Relaxed surfaces of LaNiSi (I41md)

Miller indices refer to the conventional cell with roughly a = 4.2 Å, c = 14.1 Å. A slab's termination, or an adsorbate's site, needn't be the most stable one. Unless it was free, the lattice is the bulk crystal's, which may come from another functional.

A (112) slab (10 La, 10 Ni and 10 Si atoms), relaxed in r2SCAN with the first 6 atoms held:
30
Lattice="5.9296 0 0 0 7.5766 0 0 0 27.4787" pbc="T T F"
Si 0 3.049 13.277
Si 4.447 6.837 13.277
La 1.482 0.278 13.709
La 2.965 4.066 13.709
Ni 4.447 1.437 14.202
Ni 0 5.225 14.202
Si 4.469 1.662 8.03
Si 5.908 5.45 8.03
La 1.512 2.643 8.192
La 2.936 6.432 8.192
Ni 0.018 0.042 8.705
Ni 4.429 3.83 8.705
Si 1.517 0.442 10.469
Si 2.93 4.23 10.469
La 4.456 1.449 11.047
La 5.921 5.238 11.047
Ni 1.47 2.611 11.432
Ni 2.977 6.4 11.432
Si 2.936 1.888 15.989
Si 1.511 5.676 15.989
La 5.925 2.955 16.419
La 4.451 6.744 16.419
Ni 1.603 0.222 17.003
Ni 2.844 4.01 17.003
Si 0.211 0.805 18.754
Si 4.236 4.593 18.754
La 3.141 1.728 19.136
La 1.306 5.516 19.136
Ni 5.78 2.988 19.253
Ni 4.596 6.776 19.253

A (110) slab (20 La, 20 Ni and 20 Si atoms), relaxed in r2SCAN:
60
Lattice="5.9296 0 0 0 13.945 0 0 0 30.4639" pbc="T T F"
La 4.532 3.348 7.914
Si 1.567 2.324 8.01
Ni 1.246 4.541 8.134
Ni 3.062 1.177 9.269
Si 5.684 5.834 9.282
La 2.741 6.898 9.336
La 0.011 13.892 9.289
Si 3.006 12.888 9.529
Ni 0.188 8.034 9.651
Ni 4.279 4.665 10.692
La 4.572 10.434 10.7
Si 4.445 2.292 10.787
Si 1.598 9.452 10.763
Ni 1.484 11.734 10.76
La 1.453 3.484 10.87
Ni 3.026 8.24 12.146
Si 5.901 12.828 12.227
Ni 0.005 1.235 12.276
Si 2.97 5.862 12.266
La 5.909 6.989 12.274
La 2.952 0.012 12.375
Ni 1.463 4.735 13.74
Si 4.47 9.36 13.694
La 1.53 10.482 13.743
Ni 4.457 11.712 13.721
Si 1.435 2.361 13.797
La 4.403 3.461 13.763
Si 5.898 5.835 15.197
La 2.962 6.959 15.2
Ni 0.022 8.222 15.18
Ni 2.943 1.25 15.284
Si 2.997 12.808 15.267
La 0.003 13.931 15.264
La 1.435 3.51 16.721
Ni 4.437 4.74 16.743
Si 1.529 9.334 16.667
La 4.492 10.434 16.701
Ni 1.501 11.708 16.724
Si 4.424 2.387 16.77
La 0.013 6.985 18.089
La 2.985 0.016 18.19
Si 2.993 5.856 18.237
Ni 2.96 8.207 18.188
Si 5.924 12.834 18.198
Ni 5.868 1.267 18.318
La 1.512 10.457 19.594
Si 1.367 2.479 19.701
Ni 1.481 4.761 19.704
Si 4.449 9.265 19.676
La 4.322 3.461 19.764
Ni 4.615 11.638 19.772
Ni 2.777 1.062 20.813
Si 5.888 5.915 20.935
La 0.223 13.87 21.128
La 2.953 6.919 21.175
Ni 5.832 8.15 21.195
Si 3.21 12.806 21.182
Ni 1.719 11.514 22.33
Si 1.397 9.297 22.453
La 4.362 10.321 22.55

A (101) slab (8 La, 8 Ni and 8 Si atoms), relaxed in r2SCAN with the first 10 atoms held:
24
Lattice="4.1928 0 0 -2.0964 7.2808 0 0 0 30.6972" pbc="T T F"
Si 0 4.38 12.521
Ni 0 6.644 13.202
Si 0 0.438 13.525
Ni 0 2.702 14.205
La 2.096 4.835 14.847
La 2.096 0.893 15.851
Si 0 3.173 16.536
Ni 0 5.437 17.217
Si 2.096 6.511 17.54
Ni 0 1.495 18.221
La 2.096 3.491 8.01
Si 0 5.665 8.677
Ni 2.096 0.635 9.154
Si 0 1.668 9.424
Ni 0 3.901 10.174
La 2.096 6.138 10.894
La 2.096 2.092 11.811
La 2.096 3.638 18.85
La 0 6.891 19.921
Si 0 1.983 20.479
Ni 0 4.082 21.477
Si 2.096 5.132 21.704
Ni 0 0.155 21.885
La 2.096 2.237 22.645

A (103) slab (10 La, 10 Ni and 10 Si atoms), relaxed in r2SCAN with the first 12 atoms held:
30
Lattice="4.1928 0 0 -2.0964 9.3899 0 0 0 30.4936" pbc="T T F"
Si 0 1.524 12.528
Ni 2.096 8.677 13.333
La 0 6.338 14.047
Ni 0 3.28 14.112
La 2.096 0.941 14.825
Si 2.096 4.113 14.863
Si 2.096 8.106 15.641
Ni 2.096 5.869 16.447
Ni 0 0.472 17.225
La 0 3.529 17.16
La 0 7.522 17.939
Si 2.096 1.304 17.977
La 2.096 2.312 8.065
Ni 0 8.856 8.292
Si 0 0.148 8.697
La 2.096 6.458 8.697
Si 0 4.229 9.371
Ni 0 2.003 10.159
Ni 0 6.072 10.85
La 0 9.086 11.086
La 2.096 3.738 11.736
Si 2.096 6.862 11.744
Si 2.096 5.294 18.764
Ni 2.096 3.086 19.475
La 0 0.553 20.336
Ni 2.096 6.906 20.462
La 0 4.69 21.088
Si 0 7.694 21.091
Si 2.096 2.412 21.595
Ni 2.096 0.275 22.198
